Relaxed surfaces of ZrZnN2 (Pna21)

Miller indices refer to the conventional cell with roughly a = 5.9 Å, b = 6.8 Å, c = 5.5 Å. A slab's termination, or an adsorbate's site, needn't be the most stable one. Unless it was free, the lattice is the bulk crystal's, which may come from another functional.

A (011) slab (48 N, 24 Zn and 24 Zr atoms), relaxed in r2SCAN with the first 36 atoms held:
96
Lattice="6.0403 0 0 0 17.2416 0 0 0 27.4895" pbc="T T F"
Zn 0.502 0.215 11.663
Zn 2.518 4.525 11.663
Zn 0.502 8.835 11.663
Zn 2.518 13.146 11.663
N 5.543 1.922 12.278
N 3.518 6.233 12.278
N 5.543 10.543 12.278
N 3.518 14.853 12.278
Zn 3.522 1.566 12.7
Zn 5.538 5.876 12.7
Zn 3.522 10.187 12.7
Zn 5.538 14.497 12.7
N 2.578 3.274 13.282
N 0.442 7.585 13.282
N 2.578 11.895 13.282
N 0.442 16.206 13.282
Zr 0.583 2.946 13.737
Zr 2.437 7.256 13.737
Zr 0.583 11.567 13.737
Zr 2.437 15.877 13.737
N 3.462 0.327 14.327
N 5.598 4.637 14.327
N 3.462 8.948 14.327
N 5.598 13.258 14.327
Zr 3.603 4.283 14.762
Zr 5.457 8.593 14.762
Zr 3.603 12.904 14.762
Zr 5.457 17.214 14.762
N 0.498 1.646 15.373
N 2.522 5.957 15.373
N 0.498 10.267 15.373
N 2.522 14.577 15.373
Zn 2.518 1.332 15.826
Zn 0.502 5.642 15.826
Zn 2.518 9.952 15.826
Zn 0.502 14.263 15.826
Zn 0.073 3.567 7.786
Zn 2.865 7.756 7.801
N 5.465 5.254 8.004
N 3.544 9.386 8.087
N 3.579 0.657 8.719
Zn 5.311 9.276 8.724
Zn 5.448 0.536 8.788
Zn 3.732 4.887 8.757
N 5.629 13.322 8.757
Zn 3.775 13.581 8.85
N 0.458 2.176 8.909
N 2.511 6.378 8.998
N 2.608 14.995 9.17
N 0.521 10.493 9.308
Zr 0.511 6.076 9.53
Zr 2.467 10.369 9.571
Zr 2.428 1.779 9.708
Zr 0.664 14.666 9.705
N 3.497 3.574 10.183
N 5.568 7.736 10.163
N 3.397 12.041 10.218
N 5.698 16.437 10.182
Zr 5.503 11.93 10.362
Zr 3.606 16.209 10.406
Zr 5.455 3.085 10.587
Zr 3.58 7.441 10.603
N 0.471 4.777 11.205
N 2.559 9.026 11.306
N 2.463 0.534 11.37
N 0.553 13.416 11.407
N 5.527 15.905 16.267
N 3.609 11.598 16.448
N 3.519 3.034 16.454
N 5.442 7.258 16.627
Zn 3.564 15.806 16.552
Zn 3.313 7.314 16.672
Zn 5.465 2.556 16.832
Zn 5.81 11.516 16.77
N 2.223 17.169 17.362
N 0.487 4.232 17.621
N 0.459 13.162 17.594
N 2.559 8.889 17.661
Zr 0.512 8.703 17.958
Zr 0.225 16.526 18.02
Zr 2.462 3.672 18.118
Zr 5.378 5.807 18.327
Zr 3.611 10.783 18.312
Zr 2.34 13.973 18.342
N 5.146 1.038 18.536
N 5.537 10.338 18.485
N 4.163 15.344 18.633
N 3.449 5.384 18.84
Zr 3.275 0.246 18.996
Zr 5.354 13.757 19.187
Zn 2.114 6.527 19.313
N 3.468 12.634 19.33
Zn 0.519 1.866 19.384
N 0.403 7.169 19.372
N 0.979 15.118 19.429
N 2.325 2.105 19.511
